Relaxed surfaces of RhNi7As7SSe8 (P1)

Miller indices refer to the conventional cell with roughly a = 5.8 Å, b = 8.2 Å, c = 8.2 Å, alpha = 90.0°, beta = 90.0°, gamma = 90.0°. A slab's termination, or an adsorbate's site, needn't be the most stable one. Unless it was free, the lattice is the bulk crystal's, which may come from another functional.

A (100) slab (14 As, 14 Ni, 2 Rh, 2 S and 16 Se atoms), relaxed in RPBE with the first 24 atoms held:
48
Lattice="8.4042 0 0 0.0062 8.4007 0 0 0 24.6766" pbc="T T F"
Se 2.992 0.161 5.889
Se 8.26 1.272 5.92
Se 7.208 4.314 5.868
Se 4.067 5.465 5.93
Ni 6.227 2.24 6.746
Ni 1.946 2.174 6.753
Ni 6.222 6.4 6.774
Ni 1.964 6.459 6.774
As 5.084 0.112 7.243
As 4.092 3.305 7.212
As 0.89 4.275 7.24
S 8.303 7.496 7.185
As 6.289 5.217 8.847
As 3.141 6.251 8.844
As 2.13 1.065 8.854
As 7.285 2.104 8.854
Rh 8.405 8.378 9.517
Ni 8.374 4.147 9.578
Ni 4.201 4.183 9.588
Ni 4.17 8.363 9.576
Se 5.272 2.071 10.315
Se 2.093 3.072 10.323
Se 1.112 6.213 10.278
Se 6.246 7.238 10.289
Se 8.384 0.901 11.837
Se 7.408 4.141 11.855
Se 4.193 5.186 11.877
Se 3.197 8.347 11.854
Ni 2.104 2.045 12.565
Ni 6.274 2.036 12.553
Ni 2.027 6.254 12.616
Ni 6.357 6.285 12.609
S 8.358 7.353 13.249
As 4.186 3.095 13.266
As 1.04 4.136 13.283
As 5.232 8.359 13.281
As 2.024 1.099 14.879
As 7.171 2.133 14.886
As 6.18 5.286 14.933
As 3 6.281 14.927
Rh 8.262 8.35 15.319
Ni 4.115 0.034 15.387
Ni 4.052 4.161 15.391
Ni 8.315 4.226 15.391
Se 5.078 2.141 16.224
Se 1.947 3.192 16.223
Se 0.897 6.28 16.26
Se 6.094 7.36 16.282

A (100) slab with H added as an adsorbate (14 As, 1 H, 14 Ni, 2 Rh, 2 S and 16 Se atoms), relaxed in RPBE with the first 24 atoms held:
49
Lattice="0.0062 8.4007 0 -8.4042 0 0 0 0 24.6766" pbc="T T F"
Se -5.412 0.161 5.889
Se -0.144 1.272 5.92
Se -1.196 4.314 5.868
Se -4.337 5.465 5.93
Ni -2.177 2.24 6.746
Ni -6.458 2.174 6.753
Ni -2.182 6.4 6.774
Ni -6.44 6.459 6.774
As -3.32 0.112 7.243
As -4.312 3.305 7.212
As -7.514 4.275 7.24
S -0.102 7.496 7.185
As -2.115 5.217 8.847
As -5.263 6.251 8.844
As -6.274 1.065 8.854
As -1.119 2.104 8.854
Rh 0.001 8.378 9.517
Ni -0.03 4.147 9.578
Ni -4.203 4.183 9.588
Ni -4.234 8.363 9.576
Se -3.132 2.071 10.315
Se -6.311 3.072 10.323
Se -7.292 6.213 10.278
Se -2.158 7.238 10.289
Se -0.02 0.883 11.854
Se -0.995 4.135 11.856
Se -4.215 5.202 11.871
Se -5.203 8.363 11.865
Ni -2.127 2.044 12.557
Ni -6.297 2.053 12.582
Ni -6.373 6.277 12.629
Ni -2.068 6.294 12.613
S -0.059 7.356 13.178
As -4.214 3.111 13.272
As -7.356 4.143 13.281
As -3.165 8.37 13.288
As -6.373 1.148 14.924
As -1.223 2.177 14.879
As -2.213 5.335 14.926
As -5.405 6.338 14.94
Rh -0.127 0.039 15.42
Ni -4.267 0.086 15.4
Ni -4.337 4.214 15.38
Ni -0.072 4.282 15.387
Se -3.311 2.199 16.227
Se -6.433 3.274 16.208
Se -7.468 6.323 16.314
Se -2.293 7.393 16.281
H -0.034 0.644 16.869

A (100) slab with H added as an adsorbate (14 As, 1 H, 14 Ni, 2 Rh, 2 S and 16 Se atoms), relaxed in RPBE with the first 24 atoms held:
49
Lattice="0.0062 8.4007 0 -8.4042 0 0 0 0 24.6766" pbc="T T F"
Se -3.334 2.158 5.922
Se -6.47 3.207 5.921
Se -7.519 6.298 5.9
Se -2.315 7.382 5.875
Ni -4.362 4.185 6.748
Ni -4.304 0.053 6.761
Ni -0.103 4.243 6.756
Rh -0.148 8.365 6.852
As -2.232 5.31 7.227
As -5.417 6.298 7.233
As -6.39 1.121 7.279
As -1.246 2.149 7.27
As -4.223 3.133 8.86
As -7.383 4.142 8.851
S -0.019 7.377 8.935
As -3.193 8.365 8.858
Ni -6.314 2.064 9.594
Ni -2.138 2.05 9.601
Ni -6.383 6.264 9.56
Ni -2.061 6.302 9.561
Se -0.022 0.92 10.323
Se -1.003 4.144 10.308
Se -4.212 5.199 10.286
Se -5.217 8.355 10.31
Se -6.325 3.078 11.844
Se -7.301 6.226 11.85
Se -3.12 2.078 11.869
Se -2.178 7.25 11.865
Ni -4.211 4.184 12.571
Ni -0.034 4.152 12.588
Ni -4.236 8.387 12.607
Rh -0.009 8.384 12.651
As -6.295 1.077 13.315
As -1.101 2.1 13.339
As -2.142 5.185 13.256
As -5.259 6.282 13.258
As -3.332 0.169 14.947
As -4.336 3.324 14.926
As -7.526 4.293 14.881
S -0.128 7.31 14.86
Ni -6.432 6.442 15.332
Ni -2.258 6.4 15.311
Ni -6.458 2.234 15.416
Ni -2.209 2.316 15.426
H -0.129 0.082 15.713
Se -5.474 0.183 16.248
Se -1.29 4.38 16.229
Se -4.363 5.503 16.198
Se -0.084 1.795 16.615

A (100) slab with S added as an adsorbate (14 As, 14 Ni, 2 Rh, 3 S and 16 Se atoms), relaxed in RPBE with the first 24 atoms held:
49
Lattice="0.0062 8.4007 0 -8.4042 0 0 0 0 24.6766" pbc="T T F"
Se -5.412 0.161 5.889
Se -0.144 1.272 5.92
Se -1.196 4.314 5.868
Se -4.337 5.465 5.93
Ni -2.177 2.24 6.746
Ni -6.458 2.174 6.753
Ni -2.182 6.4 6.774
Ni -6.44 6.459 6.774
As -3.32 0.112 7.243
As -4.312 3.305 7.212
As -7.514 4.275 7.24
S -0.102 7.496 7.185
As -2.115 5.217 8.847
As -5.263 6.251 8.844
As -6.274 1.065 8.854
As -1.119 2.104 8.854
Rh 0.001 8.378 9.517
Ni -0.03 4.147 9.578
Ni -4.203 4.183 9.588
Ni -4.234 8.363 9.576
Se -3.132 2.071 10.315
Se -6.311 3.072 10.323
Se -7.292 6.213 10.278
Se -2.158 7.238 10.289
Se -0.002 0.897 11.893
Se -0.966 4.121 11.91
Se -4.18 5.179 11.881
Se -5.16 8.341 11.888
Ni -2.123 2.002 12.425
Ni -6.253 2.049 12.583
Ni -6.334 6.252 12.644
Ni -2.017 6.278 12.624
As -4.133 3.065 13.25
As -7.323 4.13 13.327
S 0.004 7.367 13.279
As -3.073 8.384 13.265
As -6.264 1.126 14.889
As -2.098 5.262 14.908
As -5.291 6.29 14.92
Ni -4.161 0.047 15.388
Ni -4.216 4.156 15.369
Rh 0.003 8.34 15.447
Ni -8.333 4.314 15.499
As -0.959 2.205 15.801
Se -6.293 3.257 16.254
Se -2.227 7.287 16.268
Se -3.387 2.14 16.382
Se -7.292 6.305 16.361
S -0.086 1.137 17.535

A (100) slab with S added as an adsorbate (14 As, 14 Ni, 2 Rh, 3 S and 16 Se atoms), relaxed in RPBE with the first 24 atoms held:
49
Lattice="0.0062 8.4007 0 -8.4042 0 0 0 0 24.6766" pbc="T T F"
Se -3.334 2.158 5.922
Se -6.47 3.207 5.921
Se -7.519 6.298 5.9
Se -2.315 7.382 5.875
Ni -4.362 4.185 6.748
Ni -4.304 0.053 6.761
Ni -0.103 4.243 6.756
Rh -0.148 8.365 6.852
As -2.232 5.31 7.227
As -5.417 6.298 7.233
As -6.39 1.121 7.279
As -1.246 2.149 7.27
As -4.223 3.133 8.86
As -7.383 4.142 8.851
S -0.019 7.377 8.935
As -3.193 8.365 8.858
Ni -6.314 2.064 9.594
Ni -2.138 2.05 9.601
Ni -6.383 6.264 9.56
Ni -2.061 6.302 9.561
Se -0.022 0.92 10.323
Se -1.003 4.144 10.308
Se -4.212 5.199 10.286
Se -5.217 8.355 10.31
Se -7.302 6.218 11.849
Se -3.115 2.07 11.863
Se -6.323 3.08 11.857
Se -2.15 7.216 11.881
Ni -0.044 4.144 12.617
Ni -4.193 4.175 12.57
Rh -8.384 8.38 12.64
Ni -4.225 8.35 12.573
As -5.233 6.261 13.239
As -6.275 1.071 13.301
As -1.122 2.08 13.34
As -2.12 5.187 13.333
As -3.32 0.058 14.878
As -4.248 3.289 14.929
As -7.376 4.296 14.859
S -0.015 7.498 14.891
Ni -6.342 6.455 15.337
Ni -2.203 2.095 15.441
Ni -6.446 2.181 15.433
Ni -2.098 6.438 15.374
Se -4.218 5.474 16.195
Se -5.41 0.144 16.263
Se -0.155 1.302 16.384
Se -0.586 5.029 16.648
S -1.565 3.084 17.343

A (100) slab (14 As, 14 Ni, 2 Rh, 2 S and 16 Se atoms), relaxed in RPBE with the first 24 atoms held:
48
Lattice="0.0062 8.4007 0 -8.4042 0 0 0 0 24.6766" pbc="T T F"
Se -5.412 0.161 5.889
Se -0.144 1.272 5.92
Se -1.196 4.314 5.868
Se -4.337 5.465 5.93
Ni -2.177 2.24 6.746
Ni -6.458 2.174 6.753
Ni -2.182 6.4 6.774
Ni -6.44 6.459 6.774
As -3.32 0.112 7.243
As -4.312 3.305 7.212
As -7.514 4.275 7.24
S -0.102 7.496 7.185
As -2.115 5.217 8.847
As -5.263 6.251 8.844
As -6.274 1.065 8.854
As -1.119 2.104 8.854
Rh 0.001 8.378 9.517
Ni -0.03 4.147 9.578
Ni -4.203 4.183 9.588
Ni -4.234 8.363 9.576
Se -3.132 2.071 10.315
Se -6.311 3.072 10.323
Se -7.292 6.213 10.278
Se -2.158 7.238 10.289
Se -0.02 0.901 11.839
Se -0.996 4.142 11.853
Se -4.211 5.187 11.875
Se -5.206 8.348 11.851
Ni -6.299 2.045 12.565
Ni -2.132 2.038 12.554
Ni -6.372 6.25 12.615
Ni -2.047 6.286 12.609
S -0.044 7.354 13.249
As -4.218 3.097 13.264
As -7.365 4.134 13.28
As -3.173 8.359 13.278
As -6.38 1.106 14.878
As -1.238 2.136 14.888
As -2.228 5.29 14.932
As -5.408 6.285 14.926
Rh -0.142 8.352 15.316
Ni -4.29 0.038 15.384
Ni -4.357 4.164 15.388
Ni -0.091 4.231 15.389
Se -3.332 2.145 16.225
Se -6.46 3.198 16.22
Se -7.509 6.284 16.261
Se -2.314 7.361 16.281
